Relaxed point defects in MgZn2BeO4 (I-42m)

Each is one defect in a periodic cell, named by the atoms that it adds and removes. Nearby atoms may have rearranged, and its site needn't be the most stable one. Unless it was free, the lattice is the bulk crystal's, which may come from another functional.

O in place of one Zn atom (Be10Mg10O41Zn19, charge -4), loosely relaxed in r2SCAN:
80
Lattice="-4.3871 0 8.5902 -8.7742 4.3871 0 -6.5806 -6.5806 -4.2951" pbc="T T T"
Mg -6.538 -6.409 -4.209
O -9.763 -3.434 -3.381
O -7.858 -5.348 -3.343
Zn -10.967 -4.4 -2.167
Zn -13.219 -1.917 -2.213
Zn -11.195 0.009 -2.174
Zn -8.777 -2.267 -2.135
O -13.621 -0.053 -1.94
O -11.815 -3.129 -1.029
O -5.618 -1.27 -0.973
O -10.019 -1.16 -1.003
O -10.009 -5.606 -0.918
O -7.606 1.209 -0.942
O -11.788 1.373 -0.885
O -7.65 -3.072 -0.845
O -14.091 -2.033 -0.45
Be -10.927 -2.175 -0.057
Mg -13.239 -0.12 -0.133
Mg -8.737 -4.383 0
Mg -13.29 -4.037 -0.037
Be -6.621 -2.224 -0.017
Mg -8.819 -0.008 0.019
Be -6.641 2.198 0.044
Be -10.911 2.29 0.026
Mg -4.405 -0.13 0.053
Be -15.408 -2.427 0.205
O -5.563 -3.179 0.899
O -9.988 -3.14 0.96
O -16.356 -1.292 0.965
O -11.893 -1.205 0.957
O -7.559 -1.161 1.004
O -5.634 1.183 0.957
O -9.928 1.31 0.972
O -7.553 3.22 0.974
O -3.139 -1.209 1.069
O -14.594 -3.377 1.369
Zn -13.176 -2.223 2.037
Zn -15.257 -0.077 2.031
Zn -11.001 -4.366 2.117
Zn -4.449 -2.184 2.144
Zn -11.022 0.129 2.066
Zn -17.582 -2.25 2.155
Zn -8.822 -2.169 2.23
Zn -6.651 0.057 2.225
Zn -2.111 0.081 2.193
Zn -8.771 2.3 2.189
O -7.619 -3.407 3.112
O -9.741 -5.352 3.232
O -9.786 -0.782 3.244
O -12.257 -3.437 3.297
O -14.06 -0.992 3.277
O -12.258 0.984 3.342
O -16.669 -3.481 3.372
O -5.404 -0.954 3.36
O -7.815 1.095 3.408
O -9.851 3.336 3.445
Be -8.697 -4.322 4.098
Mg -15.29 -2.277 4.138
Mg -11.061 -2.108 4.159
Be -13.157 -4.444 4.332
Mg -6.663 -2.197 4.3
Be -13.223 0.001 4.293
Be -8.81 0.037 4.306
Be -4.454 0.052 4.302
Mg -11.08 2.157 4.347
O -9.554 -3.092 4.554
O -16.432 -0.984 4.919
O -12.253 -0.969 5.236
O -7.847 -0.938 5.24
O -14.183 0.983 5.24
O -5.448 1.071 5.185
O -9.877 0.913 5.267
O -12.283 3.413 5.269
Zn -8.993 -2.543 6.366
Zn -6.608 0.016 6.404
Zn -11.04 -0.091 6.493
Zn -13.269 2.187 6.486
Zn -8.939 1.906 6.634
O -5.545 -1.082 7.676
O -7.593 1.096 7.728

O in place of one Zn atom (Be10Mg10O41Zn19, charge +1, atomic moments summing to 0.9 μB), loosely relaxed in r2SCAN:
80
Lattice="-4.3871 0 8.5902 -8.7742 4.3871 0 -6.5806 -6.5806 -4.2951" pbc="T T T"
Mg -6.584 -6.553 -4.263
O -7.949 -5.454 -3.454
O -9.752 -3.429 -3.334
O -6.115 -4.364 -2.297
Zn -13.037 -2.25 -2.286
Zn -10.945 -0.003 -2.175
Zn -10.963 -4.389 -2.127
Zn -8.776 -2.221 -2.134
O -14.133 -0.795 -1.409
O -11.982 -3.156 -0.952
O -10.019 -1.224 -0.96
O -11.864 1.26 -0.97
O -10.008 -5.613 -0.937
O -5.612 -1.2 -0.925
O -7.565 1.214 -0.947
O -7.636 -3.044 -0.834
Mg -8.765 -4.396 -0.02
Be -10.984 -2.185 -0.013
Be -6.598 -2.167 0.032
Mg -8.79 -0.007 0.004
Mg -4.389 0.021 0.041
Mg -13.088 0.139 0.025
Be -10.926 2.213 0.019
Be -6.596 2.176 -0.003
Be -15.596 -2.4 0.214
O -10.019 -3.17 0.939
O -14.415 -3.145 0.939
O -11.973 -1.208 0.92
O -5.617 -3.151 0.971
O -16.337 -1.24 0.968
O -7.569 -1.198 0.996
O -3.163 -1.23 0.969
O -9.997 1.211 0.987
O -5.623 1.239 0.976
O -7.567 3.164 0.955
Zn -10.977 -4.391 2.131
Zn -13.139 -2.19 2.14
Zn -8.8 -2.205 2.136
Zn -15.34 0.003 2.15
Zn -17.609 -2.223 2.167
Zn -4.39 -2.18 2.171
Zn -10.956 -0.043 2.164
Zn -6.592 0.016 2.168
Zn -2.198 0.029 2.156
Zn -8.774 2.188 2.157
O -16.592 -3.427 3.329
O -12.196 -3.429 3.339
O -7.821 -3.421 3.346
O -14.121 -0.98 3.313
O -5.369 -0.965 3.348
O -12.201 0.939 3.319
O -9.743 -5.349 3.352
O -9.779 -1.045 3.392
O -7.837 0.962 3.362
O -9.77 3.408 3.369
Be -8.664 -4.496 4.218
Mg -15.295 -2.242 4.234
Be -13.195 -4.402 4.283
Mg -6.585 -2.191 4.292
Be -13.165 -0.015 4.286
Be -8.802 -0.023 4.302
Be -4.401 -0.001 4.299
Mg -11.023 2.152 4.285
Mg -6.605 2.182 4.298
Mg -11.014 -2.247 4.359
O -16.48 -1.004 5.163
O -14.126 0.974 5.224
O -9.781 0.954 5.235
O -5.374 0.971 5.25
O -12.203 3.404 5.243
O -12.208 -0.986 5.259
O -7.816 -0.983 5.253
O -9.638 -3.503 5.371
Zn -8.822 2.148 6.436
Zn -13.175 2.182 6.447
Zn -8.71 -2.097 6.548
Zn -10.995 -0.01 6.453
Zn -6.569 -0.008 6.456
O -5.584 -1.21 7.648
O -7.594 1.219 7.6

O in place of one Zn atom (Be10Mg10O41Zn19, charge -1, atomic moments summing to 0.9 μB), loosely relaxed in r2SCAN:
80
Lattice="-4.3871 0 8.5902 -8.7742 4.3871 0 -6.5806 -6.5806 -4.2951" pbc="T T T"
Mg -6.589 -6.478 -4.247
O -7.925 -5.378 -3.46
O -9.784 -3.404 -3.368
Zn -10.946 -4.393 -2.15
Zn -8.734 -2.273 -2.162
Zn -13.079 -2.241 -2.227
Zn -10.957 0.007 -2.158
O -5.943 -4.587 -1.512
O -10.003 -1.237 -0.985
O -7.56 1.212 -0.957
O -11.902 1.27 -0.988
O -9.999 -5.611 -0.945
O -11.953 -3.184 -0.949
O -5.603 -1.205 -0.941
O -7.615 -3.053 -0.834
O -14.268 -1.415 -0.805
Mg -13.175 0.104 -0.069
Mg -8.743 -4.385 -0.034
Be -10.972 -2.185 -0.018
Be -6.593 -2.169 0.015
Mg -8.783 -0.023 -0.013
Mg -4.379 0 0.011
Be -10.952 2.219 -0.006
Be -6.598 2.192 -0.011
Be -15.444 -2.296 0.063
O -10.012 -3.163 0.94
O -16.328 -1.248 0.943
O -11.962 -1.182 0.898
O -9.995 1.214 0.943
O -7.571 3.178 0.948
O -14.414 -3.199 0.961
O -5.597 -3.13 0.97
O -7.559 -1.181 0.996
O -3.157 -1.224 0.965
O -5.616 1.236 0.958
Zn -10.975 -4.383 2.139
Zn -17.58 -2.191 2.141
Zn -13.161 -2.166 2.099
Zn -8.789 -2.205 2.149
Zn -15.33 -0.002 2.101
Zn -10.979 -0.01 2.133
Zn -2.142 0.082 2.114
Zn -8.796 2.197 2.136
Zn -4.379 -2.17 2.156
Zn -6.584 0.019 2.162
O -9.73 -5.344 3.312
O -16.604 -3.411 3.334
O -12.232 -3.408 3.282
O -7.752 -3.425 3.281
O -14.132 -0.971 3.315
O -9.778 -0.98 3.331
O -5.364 -0.962 3.348
O -12.205 0.959 3.327
O -7.826 0.986 3.342
O -9.779 3.399 3.343
Be -13.186 -4.411 4.269
Be -8.763 -4.354 4.265
Mg -10.999 -2.261 4.315
Mg -15.349 -2.189 4.251
Mg -6.601 -2.188 4.293
Be -13.167 -0.009 4.285
Be -8.799 -0.014 4.288
Be -4.39 0.003 4.296
Mg -11.008 2.179 4.276
Mg -6.592 2.172 4.312
O -9.634 -3.341 5.105
O -16.556 -0.972 5.228
O -12.207 -0.985 5.238
O -7.81 -0.951 5.242
O -14.129 0.98 5.235
O -9.792 0.961 5.222
O -12.199 3.406 5.241
O -5.363 0.962 5.25
Zn -8.836 -2.227 6.415
Zn -10.983 -0.03 6.438
Zn -8.836 2.163 6.429
Zn -6.588 -0.01 6.46
Zn -13.173 2.204 6.455
O -7.618 1.22 7.583
O -5.579 -1.196 7.65

O in place of one Zn atom (Be10Mg10O41Zn19, charge -3, atomic moments summing to 0.9 μB), loosely relaxed in r2SCAN:
80
Lattice="-4.3871 0 8.5902 -8.7742 4.3871 0 -6.5806 -6.5806 -4.2951" pbc="T T T"
Mg -6.57 -6.421 -4.203
O -7.905 -5.352 -3.379
O -9.777 -3.409 -3.383
Zn -10.972 -4.372 -2.163
Zn -8.742 -2.282 -2.15
Zn -13.233 -1.949 -2.186
Zn -11.015 -0.002 -2.183
O -5.272 -4.507 -1.934
O -11.886 -3.126 -1.016
O -9.994 -1.19 -0.992
O -5.615 -1.241 -0.956
O -10.02 -5.61 -0.944
O -7.582 1.216 -0.947
O -11.854 1.285 -0.948
O -7.654 -3.051 -0.821
O -14.136 -1.782 -0.449
Mg -13.228 -0.045 -0.149
Mg -8.734 -4.398 -0.031
Mg -13.241 -4.186 -0.013
Be -10.949 -2.177 -0.047
Be -6.622 -2.204 -0.009
Mg -8.79 -0.012 0.008
Be -10.944 2.242 0.003
Be -6.629 2.213 0.041
Mg -4.405 -0.075 0.053
Be -15.41 -2.361 0.167
O -10.006 -3.166 0.939
O -5.568 -3.154 0.908
O -11.891 -1.191 0.937
O -9.958 1.269 0.95
O -16.375 -1.286 0.976
O -7.543 -1.15 1.005
O -3.149 -1.231 1.015
O -5.635 1.211 0.963
O -7.562 3.222 0.978
O -14.535 -3.362 1.24
Zn -13.173 -2.199 2.032
Zn -15.279 -0.048 2.024
Zn -10.993 -4.379 2.123
Zn -8.796 -2.187 2.14
Zn -4.423 -2.192 2.147
Zn -10.989 0.065 2.101
Zn -17.597 -2.232 2.16
Zn -6.62 0.055 2.219
Zn -2.126 0.072 2.164
Zn -8.782 2.26 2.166
O -7.675 -3.418 3.148
O -9.738 -5.343 3.28
O -12.241 -3.423 3.29
O -14.089 -0.977 3.278
O -9.766 -0.892 3.272
O -12.223 0.976 3.334
O -16.649 -3.441 3.374
O -5.39 -0.969 3.354
O -7.828 1.051 3.387
O -9.817 3.362 3.408
Be -8.696 -4.33 4.149
Mg -15.317 -2.222 4.187
Mg -11.017 -2.182 4.224
Be -13.178 -4.425 4.31
Mg -6.655 -2.198 4.293
Be -13.188 -0.005 4.272
Be -8.803 0 4.31
Be -4.436 0.031 4.29
Mg -11.045 2.171 4.322
O -9.53 -3.172 4.794
O -16.463 -0.946 5.059
O -12.23 -0.982 5.224
O -9.851 0.921 5.249
O -14.142 0.995 5.226
O -5.423 1.031 5.202
O -7.831 -0.947 5.255
O -12.257 3.413 5.256
Zn -8.949 -2.456 6.446
Zn -6.611 0.011 6.43
Zn -11.022 -0.074 6.467
Zn -13.223 2.203 6.481
Zn -8.92 1.987 6.582
O -5.571 -1.135 7.669
O -7.609 1.138 7.69

O in place of one Be atom (Be9Mg10O41Zn20, charge +2), loosely relaxed in r2SCAN:
80
Lattice="-4.3871 0 8.5902 -8.7742 4.3871 0 -6.5806 -6.5806 -4.2951" pbc="T T T"
Mg -6.595 -6.562 -4.258
O -7.826 -5.333 -3.347
O -9.75 -3.425 -3.335
Zn -6.586 -4.334 -2.212
Zn -13.105 -2.209 -2.22
Zn -8.768 -2.211 -2.151
Zn -10.957 -0.009 -2.171
Zn -10.964 -4.397 -2.135
O -14.156 -1.005 -1.203
O -10.007 -1.244 -0.975
O -5.612 -1.243 -0.966
O -7.541 1.212 -0.959
O -11.898 1.259 -1.011
O -9.973 -5.612 -0.935
O -11.96 -3.169 -0.948
O -7.548 -3.19 -0.943
Mg -8.777 -4.381 -0.013
Be -10.963 -2.205 -0.019
Be -6.579 -2.203 -0.008
Mg -8.759 -0.041 -0.038
Mg -4.41 -0.014 -0.007
Mg -13.085 0.072 -0.018
Be -10.951 2.204 -0.046
Be -6.591 2.159 0.03
O -15.368 -2.188 0.308
O -5.595 -3.174 0.947
O -11.942 -1.222 0.936
O -7.538 -1.233 0.949
O -3.184 -1.239 0.907
O -9.997 1.184 0.884
O -7.547 3.153 0.942
O -9.988 -3.172 0.951
O -5.606 1.21 0.968
O -14.513 -3.042 1.123
O -16.218 -1.332 1.144
Zn -10.977 -4.385 2.133
Zn -8.782 -2.17 2.134
Zn -4.375 -2.171 2.15
Zn -10.946 0.016 2.126
Zn -2.248 0.011 2.085
Zn -8.772 2.134 2.067
Zn -13.045 -2.08 2.242
Zn -6.586 -0.009 2.151
Zn -17.675 -2.309 2.273
Zn -15.235 0.13 2.263
O -9.977 3.18 3.092
O -9.753 -5.348 3.339
O -12.197 -3.41 3.332
O -7.8 -3.394 3.327
O -5.348 -0.964 3.341
O -9.742 -0.95 3.326
O -12.225 0.926 3.304
O -7.809 0.998 3.339
O -16.584 -3.434 3.382
O -14.133 -0.977 3.378
Be -13.179 -4.377 4.297
Be -8.769 -4.376 4.275
Mg -15.341 -2.217 4.298
Mg -10.959 -2.169 4.28
Mg -6.58 -2.159 4.318
Be -13.161 0.001 4.323
Be -8.771 0.013 4.281
Be -4.389 0.009 4.294
Mg -11.051 2.131 4.298
Mg -6.578 2.183 4.266
O -9.733 -3.387 5.199
O -16.554 -0.961 5.194
O -7.812 -0.941 5.243
O -14.125 0.983 5.239
O -9.762 0.979 5.238
O -5.372 0.985 5.241
O -12.188 -0.976 5.253
O -12.196 3.415 5.258
Zn -8.769 -2.183 6.418
Zn -10.974 -0.024 6.448
Zn -6.571 -0.003 6.442
Zn -8.893 2.069 6.541
Zn -13.182 2.176 6.469
O -5.591 -1.193 7.643
O -7.559 1.224 7.627

O in place of one Be atom (Be9Mg10O41Zn20, charge -2), loosely relaxed in r2SCAN:
80
Lattice="-4.3871 0 8.5902 -8.7742 4.3871 0 -6.5806 -6.5806 -4.2951" pbc="T T T"
O -9.784 -3.393 -3.381
O -7.865 -5.314 -3.285
Zn -11.003 -4.377 -2.211
Zn -13.128 -2.212 -2.21
Zn -8.777 -2.241 -2.169
Zn -11.012 -0.061 -2.176
Zn -6.571 -4.397 -2.121
O -14.074 -0.989 -1.193
O -10.121 -5.627 -1.01
O -11.924 -3.176 -0.984
O -10.006 -1.266 -0.997
O -5.642 -1.246 -0.969
O -11.892 1.239 -1.005
O -7.556 1.181 -0.973
O -7.586 -3.185 -0.934
Mg -8.769 -0.078 -0.059
Mg -8.81 -4.484 -0.039
Be -10.973 -2.208 -0.011
Be -6.593 -2.23 -0.007
Mg -13.09 0.027 0.008
Mg -4.41 -0.039 -0.022
Be -6.578 2.149 -0.026
Be -10.954 2.18 -0.025
Mg -8.839 4.381 0.15
O -16.487 -1.791 0.286
O -9.982 1.134 0.835
O -10.03 -3.191 0.937
O -7.561 -1.261 0.944
O -3.213 -1.265 0.877
O -5.629 1.17 0.928
O -7.512 3.122 0.902
O -5.566 -3.143 0.957
O -11.876 -1.193 0.973
O -14.131 -3.378 1.152
O -7.912 -5.228 1.513
Zn -8.704 2.07 2.047
Zn -13.104 -2.187 2.134
Zn -8.804 -2.24 2.13
Zn -6.565 -0.064 2.132
Zn -2.257 -0.002 2.147
Zn -10.992 -4.394 2.176
Zn -4.312 -2.187 2.183
Zn -10.933 0.072 2.173
Zn -17.73 -2.267 2.305
Zn -15.243 0.145 2.263
O -9.955 3.092 2.919
O -16.588 -3.47 3.327
O -9.726 -0.962 3.336
O -14.061 -0.943 3.343
O -7.758 0.921 3.325
O -12.163 -3.409 3.404
O -7.81 -3.34 3.403
O -5.374 -1.017 3.354
O -12.158 0.99 3.407
O -9.861 -5.356 3.469
Mg -15.336 -2.194 4.174
Be -13.168 -4.379 4.308
Be -8.797 -4.372 4.31
Mg -10.955 -2.171 4.293
Be -13.129 0.014 4.321
Be -8.758 0.008 4.296
Be -4.419 -0.017 4.301
Mg -6.548 2.173 4.265
Mg -10.89 2.323 4.334
Mg -6.592 -2.167 4.368
O -16.528 -0.989 5.13
O -9.746 -3.366 5.226
O -9.736 0.975 5.242
O -12.185 -0.982 5.268
O -7.806 -0.938 5.3
O -5.345 0.947 5.256
O -14.142 0.955 5.265
O -12.26 3.396 5.284
Zn -8.785 -2.221 6.449
Zn -10.947 0.002 6.413
Zn -8.736 2.184 6.437
Zn -6.57 0.048 6.479
Zn -13.203 2.167 6.477
O -5.597 -1.195 7.664
O -7.557 1.19 7.707

O in place of one Be atom (Be9Mg10O41Zn20, charge +1, atomic moments summing to 0.9 μB), loosely relaxed in r2SCAN:
80
Lattice="-4.3871 0 8.5902 -8.7742 4.3871 0 -6.5806 -6.5806 -4.2951" pbc="T T T"
Mg -6.594 -6.562 -4.249
O -7.829 -5.331 -3.354
O -9.757 -3.43 -3.342
Zn -6.589 -4.33 -2.218
Zn -13.095 -2.215 -2.228
Zn -8.77 -2.224 -2.154
Zn -10.967 -0.016 -2.176
Zn -10.966 -4.399 -2.13
O -14.138 -0.992 -1.229
O -10.006 -1.252 -0.983
O -5.618 -1.244 -0.972
O -7.542 1.207 -0.96
O -11.898 1.257 -1.018
O -9.975 -5.609 -0.927
O -11.958 -3.176 -0.942
O -7.553 -3.193 -0.937
Mg -8.758 -4.402 0.006
Be -10.961 -2.207 -0.018
Be -6.578 -2.204 -0.007
Mg -8.767 -0.042 -0.043
Mg -4.411 -0.023 -0.01
Mg -13.09 0.065 -0.025
Be -10.955 2.2 -0.045
Be -6.589 2.159 0.027
O -15.368 -2.188 0.365
O -5.59 -3.167 0.945
O -11.929 -1.217 0.934
O -7.541 -1.229 0.946
O -3.19 -1.239 0.895
O -9.996 1.18 0.867
O -7.544 3.15 0.933
O -9.982 -3.18 0.95
O -5.604 1.204 0.968
O -14.485 -3.07 1.172
O -16.241 -1.311 1.197
Zn -10.977 -4.387 2.135
Zn -8.783 -2.169 2.134
Zn -4.365 -2.165 2.147
Zn -10.946 0.04 2.124
Zn -2.253 0.016 2.081
Zn -8.767 2.13 2.062
Zn -13.042 -2.075 2.233
Zn -6.59 -0.007 2.157
Zn -17.675 -2.308 2.278
Zn -15.232 0.128 2.26
O -9.988 3.169 3.069
O -9.758 -5.345 3.344
O -12.195 -3.411 3.331
O -7.795 -3.383 3.323
O -5.35 -0.963 3.343
O -9.744 -0.943 3.319
O -12.226 0.931 3.316
O -7.806 0.998 3.347
O -16.586 -3.442 3.384
O -14.123 -0.974 3.38
Be -13.178 -4.381 4.293
Be -8.762 -4.367 4.275
Mg -15.34 -2.214 4.283
Mg -10.956 -2.167 4.274
Mg -6.579 -2.161 4.319
Be -13.16 0 4.321
Be -8.775 0.014 4.28
Be -4.394 0.011 4.298
Mg -11.042 2.146 4.294
Mg -6.601 2.207 4.283
O -9.731 -3.376 5.185
O -16.543 -0.961 5.175
O -7.81 -0.939 5.242
O -14.125 0.983 5.244
O -9.769 0.974 5.235
O -5.381 0.994 5.239
O -12.191 -0.985 5.252
O -12.204 3.415 5.261
Zn -8.771 -2.188 6.415
Zn -10.98 -0.026 6.442
Zn -6.572 -0.004 6.443
Zn -8.892 2.068 6.536
Zn -13.183 2.176 6.472
O -5.589 -1.189 7.641
O -7.561 1.217 7.63

O in place of one Be atom (Be9Mg10O41Zn20, charge -1, atomic moments summing to 0.9 μB), loosely relaxed in r2SCAN:
80
Lattice="-4.3871 0 8.5902 -8.7742 4.3871 0 -6.5806 -6.5806 -4.2951" pbc="T T T"
Mg -15.391 -2.19 -4.192
O -7.842 -5.339 -3.303
O -9.77 -3.418 -3.347
Zn -10.997 -4.408 -2.186
Zn -6.587 -4.348 -2.169
Zn -13.129 -2.22 -2.183
Zn -8.794 -2.193 -2.178
Zn -11.003 -0.037 -2.169
O -14.131 -0.989 -1.2
O -10.053 -5.626 -0.971
O -11.923 -3.187 -0.973
O -7.58 -3.137 -0.965
O -10.013 -1.244 -0.975
O -5.623 -1.25 -0.951
O -11.901 1.235 -0.985
O -7.564 1.187 -0.959
Mg -8.84 -4.361 -0.086
Be -10.987 -2.198 -0.006
Be -6.598 -2.213 -0.008
Mg -13.113 0.024 0.007
Mg -8.782 -0.047 -0.023
Mg -4.408 -0.031 -0.007
Be -6.594 2.146 0.004
Be -10.956 2.187 -0.016
O -16.076 -1.505 0.079
O -3.204 -1.258 0.899
O -9.987 1.179 0.89
O -7.538 3.127 0.936
O -10.028 -3.166 0.954
O -5.609 -3.172 0.954
O -11.911 -1.208 0.963
O -7.564 -1.25 0.951
O -5.635 1.171 0.951
O -14.177 -3.378 1.144
O -7.859 -5.335 1.316
Zn -13.127 -2.211 2.14
Zn -8.8 -2.208 2.146
Zn -10.95 0.034 2.144
Zn -2.239 -0.013 2.132
Zn -8.75 2.132 2.126
Zn -10.997 -4.388 2.167
Zn -4.353 -2.198 2.151
Zn -6.587 -0.054 2.155
Zn -17.704 -2.301 2.303
Zn -15.259 0.118 2.273
O -9.986 3.143 3.101
O -16.59 -3.477 3.349
O -9.739 -0.957 3.335
O -12.216 0.935 3.348
O -7.78 0.933 3.339
O -9.801 -5.358 3.409
O -12.162 -3.419 3.405
O -7.807 -3.369 3.373
O -14.11 -0.984 3.352
O -5.355 -1.007 3.351
Mg -15.345 -2.23 4.23
Be -13.165 -4.393 4.311
Be -8.781 -4.374 4.308
Mg -10.96 -2.167 4.289
Mg -6.589 -2.169 4.346
Be -13.163 -0.015 4.306
Be -8.765 -0.002 4.305
Be -4.389 -0.02 4.299
Mg -10.99 2.138 4.326
Mg -6.554 2.163 4.286
O -9.732 -3.364 5.209
O -16.539 -0.992 5.163
O -12.192 -0.97 5.255
O -7.799 -0.95 5.285
O -9.754 0.931 5.266
O -5.327 0.934 5.258
O -14.142 0.961 5.253
O -12.199 3.383 5.266
Zn -8.773 -2.211 6.449
Zn -8.752 2.153 6.443
Zn -10.964 -0.025 6.454
Zn -6.575 0.04 6.473
Zn -13.198 2.167 6.473
O -5.592 -1.2 7.655
O -7.555 1.183 7.706

Mg in place of one O atom (Be10Mg11O39Zn20, charge +2), loosely relaxed in r2SCAN:
80
Lattice="-4.3871 0 8.5902 -8.7742 4.3871 0 -6.5806 -6.5806 -4.2951" pbc="T T T"
O -7.807 -5.376 -3.311
O -9.749 -3.439 -3.343
Zn -10.942 -0.04 -2.25
Zn -11.034 -4.349 -2.166
Zn -8.74 -2.247 -2.165
Zn -6.38 -4.587 -2.097
Zn -13.332 -1.983 -2.13
O -11.685 1.432 -1.202
O -10.032 -5.605 -1
O -7.479 -3.26 -1.017
O -12.038 -3.083 -1.026
O -5.595 -1.276 -0.963
O -10.008 -1.237 -1.006
O -7.572 1.197 -0.961
Be -10.779 2.363 -0.181
Mg -8.793 -4.382 -0.076
Be -6.549 -2.278 -0.078
Be -11.023 -2.171 -0.104
Mg -8.771 -0.058 -0.04
Mg -4.403 -0.027 -0.018
Be -6.605 2.178 -0.005
Be -15.79 -2.607 0.178
Mg -14.11 -0.976 0.206
Mg -12.291 0.853 0.483
O -5.487 -3.366 0.883
O -14.428 -3.076 0.872
O -10.042 -3.12 0.882
O -3.208 -1.357 0.907
O -7.516 -1.309 0.904
O -16.241 -1.241 0.86
O -12.117 -1.124 0.878
O -10.104 1.148 0.89
O -5.625 1.202 0.931
O -7.554 3.164 0.958
Zn -10.955 -4.385 2.081
Zn -8.775 -2.22 2.094
Zn -6.647 0.006 2.096
Zn -2.25 -0.011 2.098
Zn -8.819 2.174 2.062
Zn -17.598 -2.224 2.15
Zn -13.103 -2.27 2.263
Zn -4.531 -2.111 2.266
Zn -10.868 -0.138 2.256
Zn -15.387 0.034 2.276
O -12.247 0.895 3.187
O -9.698 -5.307 3.264
O -16.597 -3.438 3.293
O -7.798 -3.357 3.344
O -14.163 -1.041 3.317
O -7.873 0.973 3.29
O -9.912 3.265 3.322
O -12.156 -3.476 3.353
O -9.714 -1.061 3.387
O -5.444 -0.919 3.366
Mg -6.626 2.21 4.194
Mg -10.877 -6.478 4.323
Be -13.161 -4.422 4.333
Be -8.751 -4.371 4.275
Mg -15.386 -2.259 4.305
Be -13.184 -0.05 4.261
Be -8.772 0.003 4.305
Be -4.416 0.049 4.274
Mg -11.121 2.058 4.286
Mg -10.96 -2.268 4.353
Mg -6.62 -2.152 4.37
O -9.723 -3.452 5.23
O -16.565 -0.981 5.174
O -12.189 -0.987 5.212
O -14.085 0.983 5.167
O -9.788 0.967 5.234
O -5.386 1.036 5.184
O -12.206 3.428 5.202
O -7.815 -0.9 5.269
Zn -8.79 -2.209 6.386
Zn -6.553 0.059 6.414
Zn -13.151 2.182 6.424
Zn -10.981 -0.045 6.457
Zn -8.8 2.112 6.469
O -5.462 -1.071 7.604
O -7.556 1.209 7.645

Mg in place of one O atom (Be10Mg11O39Zn20, charge +4), loosely relaxed in r2SCAN:
80
Lattice="-4.3871 0 8.5902 -8.7742 4.3871 0 -6.5806 -6.5806 -4.2951" pbc="T T T"
O -7.846 -5.455 -3.313
O -9.737 -3.431 -3.348
Zn -12.924 -2.398 -2.439
Zn -6.813 -4.218 -2.347
Zn -10.968 -4.428 -2.183
Zn -8.801 -2.164 -2.181
Zn -10.904 -0.013 -2.244
O -11.712 1.397 -1.192
O -10.013 -5.619 -0.98
O -7.568 -3.21 -0.959
O -11.994 -3.142 -0.985
O -5.633 -1.273 -0.977
O -10.022 -1.225 -0.983
O -7.572 1.194 -0.988
Be -10.781 2.334 -0.206
Be -11.015 -2.161 -0.071
Be -6.567 -2.241 -0.053
Be -6.606 2.14 -0.057
Mg -8.837 -4.38 -0.018
Mg -8.758 -0.05 -0.031
Mg -4.423 -0.034 -0.035
Be -15.797 -2.624 0.234
Mg -12.3 0.875 0.521
Mg -14.146 -0.988 0.563
O -5.518 -3.368 0.869
O -10.063 -3.107 0.931
O -14.396 -3.041 0.863
O -3.232 -1.369 0.89
O -7.505 -1.291 0.934
O -16.21 -1.212 0.851
O -12.136 -1.133 0.86
O -10.1 1.154 0.883
O -5.63 1.22 0.92
O -7.607 3.141 0.931
Zn -10.936 -4.406 2.115
Zn -8.771 -2.201 2.096
Zn -2.301 -0.087 2.118
Zn -6.639 0.034 2.114
Zn -8.84 2.139 2.087
Zn -17.61 -2.231 2.16
Zn -10.841 -0.131 2.237
Zn -12.99 -2.327 2.294
Zn -4.536 -2.093 2.277
Zn -15.439 0.135 2.328
O -12.227 0.908 3.143
O -14.131 -1.019 3.192
O -9.691 -5.328 3.308
O -16.586 -3.418 3.307
O -7.859 0.991 3.308
O -9.865 3.304 3.321
O -12.108 -3.506 3.431
O -7.852 -3.331 3.416
O -9.689 -1.031 3.379
O -5.445 -0.905 3.38
Mg -15.295 -2.235 4.209
Be -13.164 -0.035 4.202
Mg -6.614 2.182 4.24
Mg -10.917 -6.518 4.281
Be -13.196 -4.439 4.311
Be -8.765 -4.394 4.302
Mg -10.896 -2.217 4.328
Be -8.765 0.026 4.308
Be -4.411 0.044 4.293
Mg -11.11 2.069 4.258
Mg -6.627 -2.119 4.393
O -14.088 0.969 5.118
O -16.523 -0.994 5.175
O -12.191 -0.992 5.171
O -9.789 0.992 5.221
O -5.362 1.029 5.219
O -12.181 3.428 5.195
O -9.733 -3.492 5.311
O -7.835 -0.886 5.286
Zn -8.776 -2.174 6.419
Zn -10.989 -0.036 6.421
Zn -6.556 0.056 6.416
Zn -13.148 2.165 6.379
Zn -8.824 2.094 6.479
O -5.477 -1.11 7.565
O -7.563 1.216 7.639
